Relaxed structures: Cu(001) on ZrN(001) (rock salt structure)

The metal film is strained to fit the substrate, and the learned potential PET-MAD placed it. DFT then relaxed the substrate's upper half and the film's two nearest planes, with the rest of the film rigid.

The interface (52 Cu, 32 N and 32 Zr atoms), relaxed in r2SCAN+rVV10:
116
Lattice="6.4731 6.4731 0 -6.4731 6.4731 0 0 0 25.8048" pbc="T T F"
N 0 -0.001 5.5
N -3.236 3.236 5.5
N 0 3.236 5.5
N 3.237 3.236 5.5
N -3.236 6.472 5.5
N 0 6.472 5.5
N 3.237 6.472 5.5
N 0 9.709 5.5
Zr -1.618 1.618 5.649
Zr 1.618 1.618 5.649
Zr -4.855 4.855 5.649
Zr -1.618 4.854 5.649
Zr 1.618 4.854 5.649
Zr 4.855 4.854 5.649
Zr -1.618 8.091 5.649
Zr 1.618 8.091 5.649
Zr 0 0 7.828
N -1.618 1.618 7.828
N 1.618 1.618 7.828
Zr -3.236 3.236 7.828
Zr 0 3.236 7.828
Zr 3.236 3.237 7.828
N -4.855 4.855 7.828
N -1.618 4.855 7.828
N 1.618 4.855 7.828
N 4.855 4.855 7.828
Zr -3.236 6.473 7.828
Zr 0 6.473 7.828
Zr 3.236 6.473 7.828
N -1.618 8.091 7.828
N 1.618 8.091 7.828
Zr 0 9.71 7.828
Zr -1.611 1.622 10.095
Zr 1.616 1.621 10.085
Zr -1.623 4.86 10.096
Zr 1.623 4.858 10.085
Zr -1.622 8.087 10.085
Zr 1.625 8.084 10.096
Zr -1.613 11.322 10.085
Zr 1.614 11.321 10.096
N -3.236 3.235 10.204
N 0 3.244 10.203
N -6.472 6.472 10.206
N -3.244 6.47 10.204
N 0.001 6.472 10.207
N 3.246 6.473 10.203
N -3.236 9.709 10.202
N 0.002 9.7 10.204
N 1.61 1.628 12.271
N 1.63 4.864 12.271
N -1.629 8.08 12.27
N -1.606 11.315 12.27
N -1.605 1.643 12.357
N -1.645 4.862 12.358
N 1.648 8.078 12.358
N 1.611 11.296 12.358
Zr -3.234 3.232 12.457
Zr 3.237 3.236 12.513
Zr 0.023 3.273 12.481
Zr 3.277 6.449 12.481
Zr -6.469 6.472 12.492
Zr -3.273 6.492 12.483
Zr 0 6.471 12.492
Zr -0.021 9.67 12.483
Cu -1.645 1.949 14.49
Cu -1.953 4.81 14.489
Cu 1.98 8.121 14.492
Cu 1.667 10.963 14.493
Cu 0.796 2.767 15.015
Cu 0.406 5.238 14.96
Cu 2.809 5.684 15.021
Cu 5.281 6.068 14.966
Cu -5.24 6.838 14.968
Cu -2.769 7.233 15.022
Cu -0.363 7.663 14.975
Cu -0.753 10.134 15.029
Cu -3.216 9.694 15.13
Cu -3.218 3.222 16.115
Cu -0.293 1.237 16.645
Cu -0.827 3.685 16.553
Cu -3.686 5.609 16.559
Cu -1.235 6.138 16.647
Cu 1.277 6.764 16.648
Cu 3.726 7.304 16.558
Cu 0.868 9.219 16.564
Cu 0.333 11.671 16.65
Cu 1.74 4.232 16.743
Cu 4.272 4.733 16.746
Cu -4.233 8.177 16.745
Cu -1.703 8.674 16.748
Cu -1.722 2.221 18.413
Cu 0.767 2.718 18.413
Cu -2.22 4.71 18.413
Cu 0.27 5.208 18.413
Cu 2.759 5.706 18.413
Cu 5.249 6.204 18.413
Cu -5.208 6.702 18.413
Cu -2.718 7.2 18.413
Cu -0.228 7.698 18.413
Cu 2.261 8.196 18.413
Cu -3.216 9.689 18.413
Cu -0.726 10.187 18.413
Cu 1.763 10.685 18.413
Cu -0.228 1.225 20.193
Cu -3.216 3.216 20.193
Cu -0.726 3.714 20.193
Cu 1.763 4.212 20.193
Cu 4.253 4.71 20.193
Cu -3.714 5.706 20.193
Cu -1.224 6.204 20.193
Cu 1.265 6.702 20.193
Cu 3.755 7.2 20.193
Cu -4.212 8.196 20.193
Cu -1.722 8.694 20.193
Cu 0.768 9.191 20.193
Cu 0.27 11.681 20.193

The substrate's slab alone (32 N and 32 Zr atoms), relaxed in r2SCAN+rVV10:
64
Lattice="6.4731 6.4731 0 -6.4731 6.4731 0 0 0 25.8048" pbc="T T F"
N 0 -0.001 5.5
N -3.236 3.236 5.5
N 0 3.236 5.5
N 3.237 3.236 5.5
N -3.236 6.472 5.5
N 0 6.472 5.5
N 3.237 6.472 5.5
N 0 9.709 5.5
Zr -1.618 1.618 5.649
Zr 1.618 1.618 5.649
Zr -4.855 4.855 5.649
Zr -1.618 4.854 5.649
Zr 1.618 4.854 5.649
Zr 4.855 4.854 5.649
Zr -1.618 8.091 5.649
Zr 1.618 8.091 5.649
Zr 0 0 7.828
N -1.618 1.618 7.828
N 1.618 1.618 7.828
Zr -3.236 3.236 7.828
Zr 0 3.236 7.828
Zr 3.236 3.237 7.828
N -4.855 4.855 7.828
N -1.618 4.855 7.828
N 1.618 4.855 7.828
N 4.855 4.855 7.828
Zr -3.236 6.473 7.828
Zr 0 6.473 7.828
Zr 3.236 6.473 7.828
N -1.618 8.091 7.828
N 1.618 8.091 7.828
Zr 0 9.71 7.828
Zr 1.617 1.617 10.088
N -0.001 3.235 10.143
N 3.235 3.236 10.143
Zr -1.619 4.854 10.088
Zr 1.617 4.854 10.088
Zr 4.854 4.854 10.088
N -3.237 6.472 10.143
N -0.001 6.472 10.143
N 3.235 6.472 10.143
N 6.472 6.472 10.143
Zr -1.619 8.09 10.088
Zr 1.617 8.09 10.088
Zr 4.854 8.09 10.088
N -0.001 9.709 10.143
N 3.236 9.709 10.143
Zr 1.617 11.327 10.088
Zr -0.001 3.235 12.291
Zr 3.235 3.235 12.291
Zr -3.238 6.471 12.291
Zr -0.001 6.471 12.291
Zr 3.235 6.471 12.291
Zr 6.472 6.471 12.291
Zr -0.001 9.708 12.291
Zr 3.236 9.708 12.291
N 1.617 1.616 12.435
N -1.62 4.853 12.435
N 1.617 4.853 12.435
N 4.853 4.853 12.435
N -1.62 8.089 12.435
N 1.617 8.089 12.435
N 4.853 8.089 12.435
N 1.617 11.326 12.435

The strained film alone (52 Cu atoms), relaxed in r2SCAN+rVV10:
52
Lattice="6.4731 6.4731 0 -6.4731 6.4731 0 0 0 25.8048" pbc="T T F"
Cu 0.375 2.481 14.769
Cu 2.865 2.979 14.769
Cu -2.613 4.472 14.769
Cu -0.123 4.97 14.769
Cu 2.367 5.468 14.769
Cu 4.856 5.966 14.769
Cu -5.6 6.464 14.769
Cu -3.111 6.962 14.769
Cu -0.621 7.46 14.769
Cu 1.869 7.958 14.769
Cu 4.358 8.456 14.769
Cu -1.119 9.95 14.769
Cu 1.371 10.447 14.769
Cu -0.621 0.987 16.487
Cu -1.119 3.476 16.487
Cu 1.371 3.974 16.487
Cu 3.861 4.472 16.487
Cu -4.106 5.468 16.487
Cu -1.617 5.966 16.487
Cu 0.873 6.464 16.487
Cu 3.363 6.962 16.487
Cu -4.604 7.958 16.487
Cu -2.115 8.455 16.487
Cu 0.375 8.953 16.487
Cu 2.865 9.451 16.487
Cu -0.123 11.443 16.487
Cu 0.375 2.482 18.289
Cu 2.864 2.98 18.289
Cu -2.613 4.473 18.289
Cu -0.123 4.971 18.289
Cu 2.366 5.469 18.289
Cu 4.856 5.967 18.289
Cu -5.601 6.465 18.289
Cu -3.111 6.963 18.289
Cu -0.621 7.461 18.289
Cu 1.868 7.959 18.289
Cu 4.358 8.457 18.289
Cu -1.119 9.95 18.289
Cu 1.37 10.448 18.289
Cu -0.621 0.988 20.069
Cu -1.119 3.477 20.069
Cu 1.37 3.975 20.069
Cu 3.86 4.473 20.069
Cu -4.107 5.469 20.069
Cu -1.617 5.967 20.069
Cu 0.873 6.465 20.069
Cu 3.362 6.963 20.069
Cu -4.605 7.959 20.069
Cu -2.115 8.457 20.069
Cu 0.375 8.955 20.069
Cu 2.864 9.453 20.069
Cu -0.123 11.444 20.069
